Relaxed structures from a DFT study of the (22-43) twin boundary in WC-type TaN

They can include metastable forms and reference structures, such as a clean host or a free molecule. Learned potentials proposed many of the starting structures, and made any amorphous part.

One form of the boundary (42 N and 42 Ta atoms), relaxed in r2SCAN:
84
Lattice="5.0862 0 0 2.5431 7.2587 0 0 0 26.18" pbc="T T T"
Ta 5.676 4.857 0.168
N 6.516 6.878 0.445
Ta 3.139 1.656 0.73
N 3.973 3.704 1.033
Ta 3.129 5.737 1.336
N 1.443 0.511 1.614
Ta 5.661 2.558 1.874
N 6.519 4.615 2.206
Ta 5.688 6.655 2.543
N 4.004 1.434 2.679
Ta 3.131 3.432 3.091
N 3.975 5.505 3.398
Ta 0.525 0.251 3.617
N 1.361 2.368 3.78
Ta 5.625 4.326 4.279
N 6.616 6.398 4.499
N 3.928 3.236 5.195
N 1.254 0.033 5.52
Ta 2.264 1.989 5.531
Ta 2.989 5.241 5.517
Ta 4.578 0.755 6.498
Ta 5.276 3.818 7.086
N 1.162 1.885 7.251
Ta 4.524 6.986 7.446
N 3.678 4.976 7.64
N 3.625 0.678 8.384
Ta 7.059 5.953 8.539
N 6.234 4.014 8.944
Ta 1.995 1.993 9.167
N 3.667 7.187 9.455
Ta 4.496 5.052 9.714
N 3.616 3.063 10.121
Ta 4.5 1.033 10.298
N 6.193 6.241 10.617
Ta 1.957 4.209 10.919
N 1.107 2.161 11.189
Ta 1.96 0.128 11.477
N 3.654 5.347 11.77
Ta 4.488 3.302 12.078
N 3.653 1.265 12.37
Ta 7.041 6.499 12.645
N 6.192 4.45 12.945
Ta 1.954 2.401 13.258
N 1.113 0.381 13.535
Ta 4.491 5.603 13.82
N 3.656 3.555 14.123
Ta 4.5 1.521 14.426
N 6.186 6.748 14.704
Ta 1.968 4.7 14.964
N 1.11 2.643 15.296
Ta 1.941 0.604 15.633
N 3.625 5.825 15.769
Ta 4.498 3.826 16.181
N 3.654 1.754 16.488
Ta 7.104 7.008 16.707
N 6.268 4.891 16.87
Ta 2.005 2.932 17.369
N 1.013 0.86 17.589
N 3.701 4.023 18.285
Ta 4.64 2.017 18.607
Ta 5.366 5.27 18.621
N 6.376 7.226 18.61
Ta 3.052 6.504 19.588
Ta 2.353 3.441 20.176
N 6.467 5.374 20.341
Ta 3.105 0.273 20.536
N 3.951 2.282 20.73
N 4.004 6.58 21.474
Ta 0.57 1.305 21.629
N 1.396 3.245 22.034
Ta 5.634 5.265 22.257
N 3.962 0.072 22.545
Ta 3.133 2.206 22.804
N 4.013 4.196 23.211
Ta 3.129 6.226 23.388
N 1.436 1.018 23.707
Ta 5.672 3.05 24.009
N 6.522 5.098 24.279
Ta 5.669 7.131 24.567
N 3.975 1.912 24.86
Ta 3.141 3.957 25.168
N 3.976 5.994 25.46
Ta 0.588 0.76 25.735
N 1.438 2.809 26.035

One form of the boundary (84 N and 84 Ta atoms), relaxed in r2SCAN:
168
Lattice="10.1724 0 0 -2.5431 7.2587 0 0 0 26.2306" pbc="T T T"
Ta 0.591 4.877 0.186
Ta 5.688 4.879 0.173
N 1.436 6.902 0.455
N 6.518 6.904 0.459
Ta 3.139 1.672 0.743
Ta 8.225 1.675 0.739
N 3.975 3.723 1.038
N -1.113 3.726 1.054
Ta 3.129 5.761 1.343
Ta -1.949 5.764 1.365
N 1.446 0.532 1.634
N 6.528 0.531 1.622
Ta 0.571 2.58 1.889
Ta 5.666 2.576 1.883
N 1.431 4.643 2.215
N 6.521 4.625 2.214
Ta 5.694 6.672 2.544
Ta 0.599 6.681 2.568
N 9.092 1.444 2.694
N 4.008 1.456 2.693
Ta 8.222 3.447 3.115
Ta 3.129 3.461 3.089
N -1.105 5.535 3.434
N 3.976 5.53 3.39
Ta 5.621 0.271 3.635
Ta 0.528 0.286 3.659
N 1.353 2.403 3.79
N 6.451 2.383 3.79
Ta 0.533 4.334 4.291
Ta 5.639 4.35 4.269
N 1.538 6.414 4.533
N 6.613 6.385 4.469
N 3.952 3.327 5.099
N 8.991 3.235 5.228
N 6.347 0.015 5.541
Ta 2.314 2.007 5.533
Ta 2.972 5.222 5.52
Ta 8.071 5.301 5.546
N 1.21 0.108 5.603
Ta 7.311 1.988 5.567
Ta 4.552 0.683 6.545
Ta 9.677 0.923 6.576
Ta 5.287 3.724 7.124
Ta 0.168 3.831 7.062
N 6.237 1.807 7.302
N 1.185 1.95 7.382
Ta 4.551 6.958 7.466
Ta -0.607 7.105 7.579
N 3.625 4.841 7.73
N -1.401 5.052 7.653
Ta 2.829 2.785 8.344
N 8.726 0.693 8.448
N 3.641 0.781 8.469
Ta 1.965 6.006 8.593
Ta 7.057 5.958 8.584
N 1.159 4.085 8.938
N 6.239 3.993 8.966
Ta 7.104 1.959 9.217
N -1.476 7.044 9.549
N 3.674 7.176 9.505
Ta -0.595 5.04 9.733
Ta 4.515 5.073 9.768
N 8.711 3.035 10.16
N 3.68 3.08 10.177
Ta 4.5 1.041 10.34
Ta 9.616 1.017 10.356
N 1.103 6.245 10.655
N 6.195 6.238 10.659
Ta 1.93 4.144 10.932
Ta 7.047 4.188 10.959
N 6.207 2.146 11.236
N 1.056 2.139 11.324
Ta 1.936 0.114 11.507
Ta 7.048 0.116 11.523
N -1.43 5.326 11.814
N 3.643 5.33 11.809
Ta -0.597 3.278 12.129
Ta 4.494 3.297 12.117
N 3.648 1.241 12.39
N 8.737 1.245 12.407
Ta 1.947 6.473 12.673
Ta 7.042 6.481 12.689
N 1.103 4.425 12.972
N 6.192 4.429 12.986
Ta 1.941 2.38 13.289
Ta 7.039 2.382 13.301
N 1.111 0.355 13.575
N 6.194 0.357 13.57
Ta -0.596 5.584 13.855
Ta 4.49 5.587 13.858
N 3.654 3.536 14.153
N 8.743 3.533 14.169
Ta 4.5 1.498 14.458
Ta 9.578 1.495 14.48
N 1.101 6.728 14.737
N 6.184 6.727 14.75
Ta 1.963 4.683 14.998
Ta 7.058 4.678 15.004
N 1.108 2.634 15.33
N 6.198 2.615 15.33
Ta 1.935 0.586 15.66
Ta 7.03 0.577 15.683
N -1.463 5.815 15.809
N 3.621 5.803 15.808
Ta -0.592 3.812 16.23
Ta 4.5 3.798 16.204
N 3.654 1.729 16.505
N 8.734 1.724 16.549
Ta 2.008 6.987 16.75
Ta 7.101 6.972 16.774
N 1.178 4.876 16.906
N 6.277 4.856 16.905
Ta 1.99 2.909 17.384
Ta 7.096 2.924 17.406
N 6.092 0.844 17.649
N 1.016 0.873 17.585
N 3.677 3.931 18.215
N -1.362 4.023 18.344
Ta 4.657 2.037 18.635
Ta 5.315 5.252 18.648
Ta -0.441 1.958 18.661
Ta 0.319 5.271 18.683
N 1.282 7.243 18.656
N 6.419 7.151 18.719
Ta -2.048 6.336 19.691
Ta 3.077 6.576 19.66
Ta 7.461 3.427 20.177
Ta 2.342 3.534 20.239
N 1.392 5.452 20.417
N 6.444 5.309 20.497
Ta 3.079 0.301 20.581
Ta 8.236 0.153 20.694
N 9.03 2.207 20.768
N 4.004 2.418 20.845
Ta 4.8 4.473 21.46
N 3.988 6.478 21.585
N -1.097 6.566 21.563
Ta 0.572 1.301 21.699
Ta 5.665 1.253 21.708
N 6.47 3.174 22.054
N 1.39 3.266 22.081
Ta 0.525 5.3 22.332
N 3.956 0.083 22.62
N 9.105 0.215 22.664
Ta 8.224 2.219 22.848
Ta 3.115 2.186 22.883
N -1.081 4.223 23.275
N 3.949 4.179 23.292
Ta -1.987 6.241 23.471
Ta 3.129 6.218 23.455
N 1.434 1.021 23.774
N 6.526 1.014 23.771
Ta 5.7 3.115 24.048
Ta 0.582 3.071 24.074
N 1.422 5.113 24.351
N 6.573 5.12 24.439
Ta 0.581 7.143 24.638
Ta 5.694 7.145 24.622
N 3.986 1.928 24.924
N 9.059 1.933 24.93
Ta 3.135 3.962 25.232
Ta 8.226 3.98 25.244
N -1.108 6.014 25.522
N 3.981 6.018 25.505
Ta 0.587 0.778 25.804
Ta 5.682 0.786 25.788
N 1.437 2.83 26.101
N 6.527 2.834 26.087

One form of the boundary (42 N and 42 Ta atoms), relaxed in r2SCAN:
84
Lattice="5.0862 0 0 2.5431 7.2587 0 0 0 26.1025" pbc="T T T"
Ta 5.518 4.684 0.156
N 6.361 6.725 0.431
Ta 2.973 1.504 0.739
N 3.819 3.542 1.039
Ta 2.973 5.571 1.321
N 1.265 0.363 1.596
Ta 5.524 2.403 1.909
N 6.374 4.432 2.185
Ta 5.508 6.455 2.478
N 3.802 1.263 2.784
Ta 2.995 3.316 3.135
N 3.815 5.325 3.397
Ta 0.362 0.1 3.637
N 1.282 2.208 3.855
Ta 5.544 4.184 4.251
N 6.37 6.246 4.399
Ta 2.807 0.964 4.741
N 3.943 3.16 5.289
N 3.731 7.121 5.538
Ta 2.918 5.106 5.596
Ta 4.824 1.078 6.482
Ta 5.47 3.914 7.091
N 1.329 2.072 7.244
Ta 4.69 7.09 7.397
N 3.818 5.1 7.625
N 3.781 0.872 8.305
Ta 7.212 6.114 8.513
N 6.391 4.18 8.941
Ta 2.164 2.146 9.116
N 1.283 0.094 9.409
Ta 4.653 5.214 9.68
N 3.776 3.223 10.073
Ta 4.648 1.191 10.263
N 6.352 6.408 10.58
Ta 2.115 4.37 10.886
N 1.264 2.317 11.137
Ta 2.116 0.289 11.436
N 3.812 5.509 11.739
Ta 4.646 3.464 12.043
N 3.813 1.425 12.32
Ta 7.201 6.654 12.618
N 6.348 4.618 12.916
Ta 2.111 2.574 13.207
N 1.269 0.534 13.483
Ta 4.656 5.755 13.79
N 3.81 3.716 14.09
Ta 4.656 1.688 14.372
N 6.365 6.896 14.647
Ta 2.105 4.856 14.96
N 1.255 2.827 15.237
Ta 2.121 0.803 15.529
N 3.827 5.996 15.835
Ta 4.635 3.943 16.186
N 3.814 1.934 16.449
Ta 7.267 7.159 16.689
N 6.347 5.05 16.906
Ta 2.085 3.075 17.303
N 1.259 1.013 17.45
Ta 4.822 6.295 17.793
N 3.686 4.099 18.34
N 3.898 0.138 18.59
Ta 4.711 2.153 18.647
Ta 2.806 6.181 19.533
Ta 2.16 3.345 20.143
N 6.3 5.187 20.295
Ta 2.939 0.169 20.448
N 3.811 2.159 20.676
N 3.848 6.387 21.356
Ta 0.417 1.144 21.564
N 1.238 3.079 21.992
Ta 5.465 5.113 22.167
N 6.347 7.165 22.46
Ta 2.976 2.044 22.731
N 3.853 4.036 23.124
Ta 2.982 6.068 23.315
N 1.277 0.85 23.631
Ta 5.514 2.889 23.937
N 6.366 4.942 24.188
Ta 5.513 6.969 24.487
N 3.817 1.75 24.791
Ta 2.983 3.794 25.094
N 3.816 5.834 25.372
Ta 0.428 0.604 25.669
N 1.281 2.641 25.967

One form of the boundary (42 N and 42 Ta atoms), relaxed in r2SCAN:
84
Lattice="5.0862 0 0 2.5431 7.2587 0 0 0 26.2789" pbc="T T T"
Ta 5.754 3.337 0.148
N 6.59 5.381 0.455
Ta 3.205 0.169 0.765
N 4.052 2.194 1.056
Ta 3.195 4.231 1.309
N 4.05 6.293 1.607
Ta 0.682 1.09 1.937
N 1.547 3.093 2.108
Ta 5.735 5.067 2.502
N 6.566 7.229 2.793
Ta 3.175 2 3.113
N 3.978 4.034 3.306
Ta 3.147 6.031 3.6
N 1.547 0.801 3.894
N 6.49 4.981 4.561
Ta 5.687 6.949 4.829
N 4.066 1.801 5.06
Ta 4.821 3.963 5.235
N 3.941 5.848 5.462
Ta 0.556 0.499 5.926
Ta 2.879 2.142 6.691
Ta 2.259 5.094 6.685
N 6.175 3.174 7.049
N 3.48 6.361 7.861
Ta 4.552 4.279 8.072
N 3.652 2.312 8.497
Ta 4.462 0.226 8.602
N 6.152 5.493 8.869
Ta 1.903 3.38 9.189
N 0.994 1.378 9.603
Ta 4.409 6.632 9.747
N 3.591 4.573 10.087
Ta 4.441 2.51 10.408
N 3.562 0.476 10.675
Ta 6.972 5.706 10.941
N 6.132 3.667 11.244
Ta 1.872 1.618 11.555
N 3.578 6.844 11.843
Ta 4.427 4.822 12.114
N 3.581 2.772 12.422
Ta 4.424 0.721 12.725
N 6.122 5.956 13
Ta 1.875 3.922 13.288
N 1.039 1.877 13.595
Ta 4.425 7.09 13.904
N 3.578 5.064 14.195
Ta 4.434 3.028 14.448
N 3.58 0.966 14.746
Ta 6.948 6.169 15.077
N 6.083 4.165 15.247
Ta 1.894 2.192 15.641
N 1.063 0.03 15.932
Ta 4.454 5.258 16.253
N 3.651 3.225 16.445
Ta 4.482 1.228 16.739
N 6.082 6.457 17.034
N 1.139 2.278 17.701
Ta 1.942 0.31 17.969
N 3.563 5.457 18.199
Ta 2.808 3.296 18.375
N 3.688 1.411 18.602
Ta 7.073 6.76 19.066
Ta 5.37 2.165 19.824
Ta 4.75 5.117 19.83
N 1.454 4.085 20.189
N 4.149 0.897 21.001
Ta 3.077 2.979 21.212
N 3.977 4.946 21.636
Ta 3.168 7.033 21.741
N 1.477 1.765 22.009
Ta 5.726 3.879 22.329
N 6.635 5.881 22.742
Ta 3.22 0.627 22.886
N 4.038 2.686 23.226
Ta 3.188 4.749 23.547
N 4.067 6.783 23.814
Ta 0.658 1.553 24.08
N 1.497 3.591 24.383
Ta 5.757 5.64 24.695
N 4.051 0.415 24.983
Ta 3.203 2.436 25.253
N 4.048 4.487 25.561
Ta 3.205 6.537 25.865
N 1.507 1.303 26.14

One form of the boundary (42 N and 42 Ta atoms), relaxed in r2SCAN:
84
Lattice="5.0862 0 0 2.5431 7.2587 0 0 0 26.1458" pbc="T T T"
Ta 1.678 2.875 0.172
N 2.528 4.904 0.476
Ta 6.763 6.953 0.726
N 5.066 1.737 1.036
Ta 4.234 3.785 1.337
N 5.109 5.808 1.533
Ta 1.678 0.54 1.919
N 2.518 2.681 2.194
Ta 6.715 4.702 2.492
N 2.478 6.734 2.714
Ta 4.193 1.491 3.084
N 5.071 3.488 3.311
N 2.438 0.487 3.89
Ta 1.64 2.437 4.234
N 2.494 4.478 4.418
Ta 3.289 6.537 4.599
N 5.063 1.345 5.126
Ta 4.15 3.414 5.314
N 4.791 5.628 5.64
Ta 3.343 0.146 5.714
Ta 6.509 4.655 6.184
Ta 1.054 1.575 7.24
N 5.097 3.497 7.228
N 2.491 7.062 7.642
Ta 3.527 4.729 7.966
N 2.544 2.743 8.4
Ta 3.409 0.697 8.604
N 5.096 5.987 8.943
Ta 5.987 3.882 9.124
N 5.114 1.861 9.453
Ta 3.399 7.093 9.683
N 2.572 5.034 9.982
Ta 3.408 2.992 10.317
N 2.558 0.949 10.621
Ta 5.943 6.169 10.89
N 5.113 4.142 11.196
Ta 0.86 2.101 11.474
N 0.024 0.058 11.762
Ta 3.41 5.279 12.06
N 2.561 3.252 12.36
Ta 3.398 1.204 12.644
N 5.105 6.423 12.947
Ta 5.951 4.383 13.245
N 5.101 2.354 13.549
Ta 0.866 0.306 13.799
N 2.563 5.522 14.109
Ta 3.395 3.474 14.41
N 2.52 1.451 14.606
Ta 5.951 6.719 14.992
N 5.111 4.577 15.267
Ta 0.915 2.557 15.565
N 5.151 0.525 15.787
Ta 3.436 5.768 16.157
N 2.559 3.771 16.384
N 5.191 6.772 16.963
Ta 5.989 4.822 17.307
N 5.135 2.78 17.49
Ta 4.34 0.722 17.672
N 2.567 5.914 18.199
Ta 3.479 3.844 18.386
N 2.838 1.631 18.713
Ta 4.287 7.112 18.787
Ta 1.12 2.603 19.256
N 2.533 3.762 20.301
Ta 6.575 5.684 20.313
N 5.138 0.197 20.715
Ta 4.102 2.529 21.039
N 5.086 4.516 21.472
Ta 4.22 6.561 21.676
N 2.534 1.271 22.015
Ta 1.643 3.377 22.196
N 2.516 5.398 22.526
Ta 4.23 0.165 22.756
N 5.057 2.225 23.054
Ta 4.222 4.267 23.39
N 5.071 6.31 23.693
Ta 1.687 1.089 23.963
N 2.517 3.117 24.269
Ta 6.769 5.158 24.546
N 7.606 7.201 24.835
Ta 4.219 1.979 25.132
N 5.068 4.007 25.433
Ta 4.232 6.055 25.717
N 2.525 0.836 26.02

The cleaved cell (42 N and 42 Ta atoms, net moment 0.3 μB), relaxed in r2SCAN:
84
Lattice="5.0862 0 0 2.5431 7.2587 0 0 0 39.1025" pbc="T T F"
N 3.305 6.793 6.892
N 4.231 3.167 7.182
Ta 3.105 4.83 7.388
Ta 4.73 0.959 7.722
Ta 5.676 3.764 8.46
N 1.283 1.888 8.568
Ta 4.609 7.143 8.698
N 3.876 5.148 9.125
N 3.76 0.901 9.627
Ta 7.19 6.179 9.924
N 6.411 4.173 10.336
Ta 2.155 2.124 10.505
N 1.266 0.101 10.785
Ta 4.664 5.235 11.068
N 3.777 3.243 11.465
Ta 4.644 1.224 11.641
N 6.348 6.426 11.956
Ta 2.12 4.382 12.274
N 1.264 2.329 12.524
Ta 2.112 0.31 12.819
N 3.813 5.531 13.12
Ta 4.647 3.482 13.43
N 3.813 1.444 13.707
Ta 7.201 6.675 14
N 6.349 4.637 14.299
Ta 2.112 2.593 14.593
N 1.269 0.552 14.867
Ta 4.659 5.775 15.174
N 3.811 3.737 15.475
Ta 4.656 1.708 15.757
N 6.366 6.915 16.03
Ta 2.107 4.876 16.343
N 1.256 2.847 16.621
Ta 2.123 0.824 16.913
N 3.828 6.015 17.218
Ta 4.637 3.963 17.57
N 3.816 1.954 17.835
Ta 7.27 7.178 18.072
N 6.35 5.07 18.291
Ta 2.087 3.094 18.689
N 1.261 1.033 18.833
Ta 4.824 6.316 19.175
N 3.687 4.125 19.729
N 3.901 0.152 19.974
Ta 4.709 2.172 20.029
Ta 2.808 6.185 20.911
Ta 2.161 3.358 21.525
N 6.299 5.198 21.679
Ta 2.94 0.18 21.83
N 3.813 2.166 22.06
N 3.846 6.395 22.737
Ta 0.417 1.151 22.948
N 1.239 3.087 23.379
Ta 5.468 5.119 23.551
N 6.342 7.176 23.848
Ta 2.977 2.049 24.113
N 3.854 4.039 24.512
Ta 2.976 6.073 24.696
N 1.276 0.855 25.018
Ta 5.515 2.893 25.322
N 6.364 4.946 25.582
Ta 5.513 6.977 25.873
N 3.82 1.755 26.176
Ta 2.985 3.797 26.477
N 3.821 5.839 26.756
Ta 0.428 0.609 27.054
N 1.277 2.646 27.365
Ta 5.521 4.685 27.636
N 6.359 6.735 27.917
Ta 2.976 1.509 28.223
N 3.821 3.538 28.516
Ta 2.984 5.579 28.8
N 1.259 0.366 29.109
Ta 5.524 2.398 29.42
N 6.347 4.444 29.715
Ta 5.508 6.484 29.948
N 3.797 1.274 30.288
Ta 3.003 3.326 30.576
N 3.851 5.366 30.754
Ta 0.435 0.068 31.171
N 1.344 2.256 31.407
Ta 5.497 4.204 31.66
N 6.268 6.338 31.961
Ta 2.863 0.867 32.211

The cleaved cell (42 N and 42 Ta atoms, net moment 1.9 μB), relaxed in r2SCAN:
84
Lattice="5.0862 0 0 2.5431 7.2587 0 0 0 39.1025" pbc="T T F"
Ta 2.296 1.971 7.021
N 3.575 7.214 7.076
N 3.957 3.055 7.461
Ta 3.119 5.034 7.528
Ta 4.672 1.035 8.057
Ta 5.677 3.899 8.555
N 1.361 1.946 8.835
Ta 4.655 7.153 8.975
N 3.928 5.138 9.287
N 3.792 0.88 9.961
Ta 7.213 6.138 10.152
N 6.4 4.142 10.51
Ta 2.18 2.12 10.777
N 1.283 0.078 11.044
Ta 4.666 5.202 11.286
N 3.778 3.217 11.703
Ta 4.66 1.19 11.902
N 6.352 6.395 12.198
Ta 2.12 4.362 12.505
N 1.275 2.312 12.766
Ta 2.122 0.277 13.066
N 3.818 5.5 13.356
Ta 4.651 3.462 13.669
N 3.819 1.42 13.949
Ta 7.208 6.646 14.242
N 6.355 4.61 14.537
Ta 2.118 2.57 14.832
N 1.277 0.527 15.107
Ta 4.665 5.748 15.415
N 3.817 3.711 15.715
Ta 4.663 1.683 15.998
N 6.373 6.89 16.271
Ta 2.113 4.85 16.585
N 1.262 2.821 16.86
Ta 2.129 0.799 17.153
N 3.835 5.99 17.458
Ta 4.644 3.938 17.81
N 3.823 1.929 18.074
Ta 7.276 7.154 18.312
N 6.357 5.045 18.531
Ta 2.094 3.069 18.93
N 1.268 1.007 19.074
Ta 4.83 6.291 19.416
N 3.695 4.1 19.966
N 3.907 0.13 20.214
Ta 4.715 2.149 20.269
Ta 2.814 6.166 21.154
Ta 2.167 3.336 21.765
N 6.306 5.176 21.919
Ta 2.947 0.161 22.07
N 3.82 2.147 22.3
N 3.854 6.375 22.977
Ta 0.424 1.132 23.188
N 1.246 3.067 23.618
Ta 5.474 5.099 23.791
N 6.35 7.156 24.085
Ta 2.983 2.031 24.354
N 3.861 4.02 24.751
Ta 2.984 6.054 24.937
N 1.284 0.834 25.255
Ta 5.521 2.874 25.563
N 6.372 4.926 25.82
Ta 5.522 6.955 26.111
N 3.828 1.735 26.413
Ta 2.99 3.778 26.718
N 3.825 5.819 26.999
Ta 0.442 0.587 27.288
N 1.284 2.631 27.595
Ta 5.518 4.669 27.878
N 6.366 6.708 28.153
Ta 2.998 1.482 28.462
N 3.82 3.523 28.767
Ta 2.98 5.569 29.054
N 1.286 0.351 29.363
Ta 5.539 2.376 29.64
N 6.341 4.428 29.915
Ta 5.507 6.474 30.215
N 3.879 1.243 30.422
Ta 3.011 3.236 30.817
N 3.842 5.385 31
Ta 2.771 7.233 31.425
N 1.261 2.349 31.682
Ta 5.526 4.134 31.886
N 6.38 6.161 32.082
